Relaxed structures: P63mc AlN(10-10) on Immm Li2PdO2(001)

3 cells of AlN(10-10) on 4 of Li2PdO2(001), with [1-210] along [100]; the film is strained by +0.1% and −3.6% in the plane and +1.1% along its normal. The learned potential PET-MAD placed the film on the substrate, for up to three pairs of terminations. DFT then relaxed up to 6 Å on each side of the interface, with the rest of the substrate held and the rest of the film rigid, and the same atoms of each slab alone.

The interface (42 Al, 40 Li, 42 N, 40 O and 20 Pd atoms), relaxed in r2SCAN+rVV10:
184
Lattice="2.9884 0 0 0 14.9283 0 0 0 53.76" pbc="T T F"
Li 1.488 1.86 6.792
Li 1.488 5.592 6.792
Li 1.488 9.324 6.792
Li 1.488 13.056 6.792
O 1.492 3.725 6.923
O 1.492 7.457 6.923
O 1.492 11.189 6.923
O 1.492 14.921 6.923
Pd 2.988 3.728 8.277
Pd 2.988 7.46 8.277
Pd 2.988 11.192 8.277
Pd 2.988 14.924 8.277
O 1.493 3.729 9.678
O 1.493 7.461 9.678
O 1.493 11.193 9.678
O 1.493 14.925 9.678
Li 1.493 1.862 10.145
Li 1.493 5.594 10.145
Li 1.493 9.327 10.145
Li 1.493 13.059 10.145
Li 0.002 3.729 11.028
Li 0.002 7.461 11.028
Li 0.002 11.193 11.028
Li 0.002 14.925 11.028
O 0 1.863 11.483
O 0 5.595 11.483
O 0 9.327 11.483
O 0 13.059 11.483
Pd 1.494 1.866 12.864
Pd 1.494 5.598 12.864
Pd 1.494 9.33 12.864
Pd 1.494 13.062 12.864
O 0 1.866 14.251
O 0 5.598 14.251
O 0 9.33 14.251
O 0 13.062 14.251
Li 0 0 14.698
Li 0 3.732 14.698
Li 0 7.464 14.698
Li 0 11.196 14.698
Li 1.494 1.866 15.611
Li 1.494 5.598 15.611
Li 1.494 9.33 15.611
Li 1.494 13.062 15.611
O 1.494 0 16.057
O 1.494 3.732 16.057
O 1.494 7.464 16.057
O 1.494 11.196 16.057
Pd 0 0 17.444
Pd 0 3.732 17.444
Pd 0 7.464 17.444
Pd 0 11.196 17.444
O 1.494 0 18.831
O 1.494 3.732 18.831
O 1.494 7.464 18.831
O 1.494 11.196 18.831
Li 1.494 1.866 19.277
Li 1.494 5.598 19.277
Li 1.494 9.33 19.277
Li 1.494 13.062 19.277
Li 0 0 20.19
Li 0 3.732 20.19
Li 0 7.464 20.19
Li 0 11.196 20.19
O 0 1.866 20.637
O 0 5.598 20.637
O 0 9.33 20.637
O 0 13.062 20.637
Pd 1.494 1.866 22.023
Pd 1.494 5.598 22.023
Pd 1.494 9.33 22.023
Pd 1.494 13.062 22.023
O 2.988 1.826 23.439
O 0 5.464 23.368
O 0 9.498 23.366
Li 0.004 7.485 23.454
O 2.988 13.039 23.46
Li 2.986 3.671 23.948
Li 2.987 14.897 23.963
Li 0 11.226 24.066
O 1.5 7.539 24.626
Li 1.495 5.587 24.674
Li 1.495 9.346 24.654
Li 1.491 1.833 24.839
Li 1.493 13.03 24.891
O 1.484 3.693 25.355
O 1.492 14.915 25.387
O 1.492 11.133 25.533
Pd 0.007 7.25 25.926
Pd 2.976 3.929 26.736
Pd 2.985 10.447 26.801
Pd 2.986 14.677 26.778
O 1.503 6.686 27.101
O 1.49 9.747 28.006
O 1.481 4.127 28.134
Li 1.492 12.407 28.147
O 1.492 14.304 28.09
Li 1.475 2.238 28.162
Li 0.021 6.071 28.198
Li 1.516 7.943 28.332
N 1.491 6.615 29.809
N 1.492 1.716 29.909
Al 1.491 4.745 29.918
Al 1.488 10.022 29.86
N 1.49 11.808 29.923
Al 1.491 14.835 29.891
N 2.983 9.2 30.649
Al 2.985 7.273 30.725
Al 2.986 2.278 30.78
N 2.985 4.178 30.793
Al 2.984 12.358 30.796
N 2.985 14.222 30.78
N 2.985 6.723 32.53
Al 2.984 9.809 32.523
N 2.985 1.749 32.588
Al 2.985 4.833 32.569
N 2.984 11.688 32.564
Al 2.985 14.802 32.576
Al 1.491 2.347 33.495
N 1.491 4.24 33.497
Al 1.49 7.316 33.474
N 1.49 9.202 33.464
Al 1.49 12.289 33.487
N 1.491 14.177 33.497
N 1.49 1.743 35.264
Al 1.491 4.832 35.277
N 1.49 6.719 35.264
Al 1.491 9.808 35.277
N 1.49 11.696 35.264
Al 1.491 14.784 35.277
Al 2.984 2.344 36.201
N 2.985 4.231 36.215
Al 2.984 7.32 36.201
N 2.985 9.207 36.215
Al 2.984 12.296 36.201
N 2.985 14.183 36.215
N 2.984 1.743 37.98
Al 2.985 4.832 37.994
N 2.984 6.719 37.98
Al 2.985 9.808 37.994
N 2.984 11.696 37.98
Al 2.985 14.784 37.994
Al 1.49 2.344 38.918
N 1.49 4.231 38.932
Al 1.49 7.32 38.918
N 1.49 9.207 38.932
Al 1.49 12.296 38.918
N 1.49 14.183 38.932
N 1.49 1.743 40.697
Al 1.491 4.832 40.711
N 1.49 6.719 40.697
Al 1.491 9.808 40.711
N 1.49 11.696 40.697
Al 1.491 14.784 40.711
Al 2.984 2.344 41.635
N 2.985 4.231 41.649
Al 2.984 7.32 41.635
N 2.985 9.207 41.649
Al 2.984 12.296 41.635
N 2.985 14.183 41.649
N 2.983 1.736 43.415
Al 2.985 4.822 43.434
N 2.983 6.712 43.415
Al 2.985 9.798 43.434
N 2.983 11.688 43.415
Al 2.985 14.774 43.434
Al 1.49 2.358 44.31
Al 1.49 7.334 44.31
Al 1.49 12.31 44.31
N 1.49 4.231 44.362
N 1.49 9.208 44.362
N 1.49 14.184 44.362
N 1.489 1.715 46.138
N 1.489 6.691 46.138
N 1.489 11.667 46.138
Al 1.489 4.806 46.221
Al 1.489 9.782 46.221
Al 1.489 14.758 46.221
Al 2.983 2.474 46.829
Al 2.983 7.45 46.829
Al 2.983 12.426 46.829
N 2.982 4.212 47.046
N 2.982 9.188 47.046
N 2.982 14.164 47.046

The strained slab of P63mc AlN(10-10) alone (42 Al and 42 N atoms), relaxed in r2SCAN+rVV10:
84
Lattice="2.9884 0 0 0 14.9283 0 0 0 30.24" pbc="T T F"
N 1.492 1.716 6.512
N 1.492 6.691 6.512
N 1.492 11.668 6.512
Al 1.492 4.955 6.739
Al 1.492 9.931 6.739
Al 1.492 14.907 6.739
Al 2.986 2.308 7.339
Al 2.986 7.284 7.339
Al 2.986 12.26 7.339
N 2.986 4.194 7.435
N 2.986 9.17 7.435
N 2.986 14.146 7.435
N 2.987 1.734 9.203
N 2.987 6.71 9.203
N 2.987 11.686 9.203
Al 2.987 4.835 9.256
Al 2.987 9.811 9.256
Al 2.987 14.787 9.256
Al 1.492 2.323 10.132
Al 1.492 7.299 10.132
Al 1.492 12.275 10.132
N 1.492 4.216 10.16
N 1.493 9.192 10.16
N 1.492 14.168 10.16
N 1.492 1.734 11.927
Al 1.493 4.823 11.941
N 1.492 6.71 11.927
Al 1.493 9.799 11.941
N 1.492 11.686 11.927
Al 1.493 14.775 11.941
Al 2.986 2.334 12.865
N 2.987 4.222 12.878
Al 2.986 7.31 12.865
N 2.987 9.198 12.878
Al 2.986 12.286 12.865
N 2.987 14.174 12.878
N 2.987 1.734 14.644
N 2.987 6.71 14.644
N 2.987 11.686 14.644
Al 2.987 4.823 14.658
Al 2.987 9.799 14.658
Al 2.987 14.775 14.658
Al 1.492 2.334 15.582
N 1.493 4.222 15.595
Al 1.492 7.31 15.582
N 1.493 9.198 15.595
Al 1.492 12.286 15.582
N 1.493 14.174 15.595
N 1.492 1.734 17.361
Al 1.493 4.823 17.375
N 1.492 6.71 17.361
Al 1.493 9.799 17.375
N 1.492 11.686 17.361
Al 1.493 14.775 17.375
Al 2.986 2.334 18.299
N 2.987 4.222 18.312
Al 2.986 7.31 18.299
N 2.987 9.198 18.312
Al 2.986 12.286 18.299
N 2.987 14.174 18.312
N 2.986 1.726 20.079
Al 2.987 4.812 20.098
N 2.986 6.703 20.079
Al 2.987 9.788 20.098
N 2.986 11.679 20.079
Al 2.987 14.764 20.098
Al 1.492 2.349 20.974
N 1.493 4.222 21.025
Al 1.492 7.325 20.974
N 1.493 9.198 21.025
Al 1.492 12.301 20.974
N 1.493 14.174 21.025
N 1.492 1.706 22.802
N 1.492 6.682 22.802
N 1.492 11.658 22.802
Al 1.491 4.796 22.885
Al 1.491 9.772 22.885
Al 1.491 14.748 22.885
Al 2.986 2.465 23.492
Al 2.986 7.441 23.492
Al 2.986 12.417 23.492
N 2.985 4.202 23.71
N 2.985 9.178 23.71
N 2.985 14.154 23.71
